Relaxed structures: Sc2TeSe

In Sc2TeSe, one Te atom in 8 was replaced by S, Cl or I. All runs used one cell of 32 atoms, in which the atoms and the lattice relaxed.

Sc2TeSe (P63/mmc), relaxed in HSE06:
{"group": "P6_3/mmc", "cell": {"a": 3.932, "c": 13.286}, "sites": [["Sc", "4f", "1/3", "2/3", 0.607], ["Se", "2a", 0, 0, 0], ["Te", "2c", "1/3", "2/3", 0.25]]}

S substituting for Te in Sc2TeSe (P63/mmc), 1 in 8, relaxed in r2SCAN:
{"group": "P-6m2", "cell": {"a": 7.871, "c": 13.225}, "sites": [["S", "1a", 0, 0, 0], ["Sc", "2g", 0, 0, 0.3561], ["Sc", "2i", "2/3", "1/3", 0.1422], ["Sc", "6n", 0.003, 0.5015, 0.3563], ["Sc", "6n", 0.1539, 0.3077, 0.1343], ["Se", "2h", "1/3", "2/3", 0.2385], ["Se", "6n", 0.3339, 0.167, 0.2496], ["Te", "1f", "2/3", "1/3", 0.5], ["Te", "3j", 0.5016, 0.0031, 0], ["Te", "3k", 0.167, 0.3339, 0.5]]}

S substituting for Te in Sc2TeSe (P63/mmc), 1 in 8, relaxed in PBEsol:
{"group": "P-6m2", "cell": {"a": 7.747, "c": 13.118}, "sites": [["S", "1a", 0, 0, 0], ["Sc", "2g", 0, 0, 0.3567], ["Sc", "2i", "2/3", "1/3", 0.1426], ["Sc", "6n", 0.0046, 0.5023, 0.3558], ["Sc", "6n", 0.1541, 0.3082, 0.1343], ["Se", "2h", "1/3", "2/3", 0.2367], ["Se", "6n", 0.3336, 0.1668, 0.2498], ["Te", "1f", "2/3", "1/3", 0.5], ["Te", "3j", 0.5016, 0.0032, 0], ["Te", "3k", 0.1671, 0.3343, 0.5]]}

S substituting for Te in Sc2TeSe (P63/mmc), 1 in 8, relaxed in HSE06:
{"group": "P-6m2", "cell": {"a": 7.816, "c": 13.211}, "sites": [["S", "1a", 0, 0, 0], ["Sc", "2g", 0, 0, 0.3558], ["Sc", "2i", "2/3", "1/3", 0.1427], ["Sc", "6n", 0.0031, 0.5015, 0.3559], ["Sc", "6n", 0.1535, 0.307, 0.1348], ["Se", "2h", "1/3", "2/3", 0.2375], ["Se", "6n", 0.3341, 0.167, 0.2497], ["Te", "1f", "2/3", "1/3", 0.5], ["Te", "3j", 0.5017, 0.0033, 0], ["Te", "3k", 0.167, 0.3339, 0.5]]}

Cl substituting for Te in Sc2TeSe (P63/mmc), 1 in 8, relaxed in r2SCAN:
{"group": "P-6m2", "cell": {"a": 7.901, "c": 13.252}, "sites": [["Cl", "1a", 0, 0, 0], ["Sc", "2g", 0, 0, 0.3561], ["Sc", "2i", "2/3", "1/3", 0.1429], ["Sc", "6n", 0.0002, 0.5001, 0.3567], ["Sc", "6n", 0.1698, 0.3396, 0.1436], ["Se", "2h", "1/3", "2/3", 0.2515], ["Se", "6n", 0.332, 0.166, 0.2481], ["Te", "1f", "2/3", "1/3", 0.5], ["Te", "3j", 0.0001, 0.5, 0], ["Te", "3k", 0.1664, 0.3328, 0.5]]}

Cl substituting for Te in Sc2TeSe (P63/mmc), 1 in 8, relaxed in PBEsol:
{"group": "P-6m2", "cell": {"a": 7.772, "c": 13.144}, "sites": [["Cl", "1a", 0, 0, 0], ["Sc", "2g", 0, 0, 0.3559], ["Sc", "2i", "2/3", "1/3", 0.1428], ["Sc", "6n", 0.0007, 0.5004, 0.3567], ["Sc", "6n", 0.1668, 0.3335, 0.1426], ["Se", "2h", "1/3", "2/3", 0.2486], ["Se", "6n", 0.333, 0.1665, 0.2488], ["Te", "1f", "2/3", "1/3", 0.5], ["Te", "3j", 0.5001, 0.0003, 0], ["Te", "3k", 0.1665, 0.3331, 0.5]]}

Cl substituting for Te in Sc2TeSe (P63/mmc), 1 in 8, relaxed in HSE06:
{"group": "P-6m2", "cell": {"a": 7.855, "c": 13.223}, "sites": [["Cl", "1a", 0, 0, 0], ["Sc", "2g", 0, 0, 0.3557], ["Sc", "2i", "2/3", "1/3", 0.1436], ["Sc", "6n", 0, 0.5, 0.3562], ["Sc", "6n", 0.1704, 0.3408, 0.1445], ["Se", "2h", "1/3", "2/3", 0.2525], ["Se", "6n", 0.3319, 0.166, 0.2481], ["Te", "1f", "2/3", "1/3", 0.5], ["Te", "3j", 0.0002, 0.5001, 0], ["Te", "3k", 0.1663, 0.3326, 0.5]]}

I substituting for Te in Sc2TeSe (P63/mmc), 1 in 8, relaxed in r2SCAN:
{"group": "P-6m2", "cell": {"a": 7.936, "c": 13.307}, "sites": [["I", "1a", 0, 0, 0], ["Sc", "2g", 0, 0, 0.3572], ["Sc", "2i", "2/3", "1/3", 0.1428], ["Sc", "6n", 0.1742, 0.3483, 0.1471], ["Sc", "6n", 0.5009, 0.0018, 0.3576], ["Se", "2h", "1/3", "2/3", 0.2575], ["Se", "6n", 0.3322, 0.1661, 0.2489], ["Te", "1f", "2/3", "1/3", 0.5], ["Te", "3j", 0.0021, 0.5011, 0], ["Te", "3k", 0.1662, 0.3324, 0.5]]}

I substituting for Te in Sc2TeSe (P63/mmc), 1 in 8, relaxed in PBEsol:
{"group": "P-6m2", "cell": {"a": 7.808, "c": 13.194}, "sites": [["I", "1a", 0, 0, 0], ["Sc", "2g", 0, 0, 0.3569], ["Sc", "2i", "2/3", "1/3", 0.1426], ["Sc", "6n", 0.1723, 0.3446, 0.1465], ["Sc", "6n", 0.5012, 0.0024, 0.3577], ["Se", "2h", "1/3", "2/3", 0.2563], ["Se", "6n", 0.3328, 0.1664, 0.2492], ["Te", "1f", "2/3", "1/3", 0.5], ["Te", "3j", 0.0019, 0.501, 0], ["Te", "3k", 0.1663, 0.3326, 0.5]]}

I substituting for Te in Sc2TeSe (P63/mmc), 1 in 8, relaxed in HSE06:
{"group": "P-6m2", "cell": {"a": 7.887, "c": 13.273}, "sites": [["I", "1a", 0, 0, 0], ["Sc", "2g", 0, 0, 0.3568], ["Sc", "2i", "2/3", "1/3", 0.1434], ["Sc", "6n", 0.1745, 0.349, 0.1476], ["Sc", "6n", 0.5011, 0.0022, 0.357], ["Se", "2h", "1/3", "2/3", 0.2584], ["Se", "6n", 0.3319, 0.1659, 0.2488], ["Te", "1f", "2/3", "1/3", 0.5], ["Te", "3j", 0.0021, 0.5011, 0], ["Te", "3k", 0.1662, 0.3323, 0.5]]}
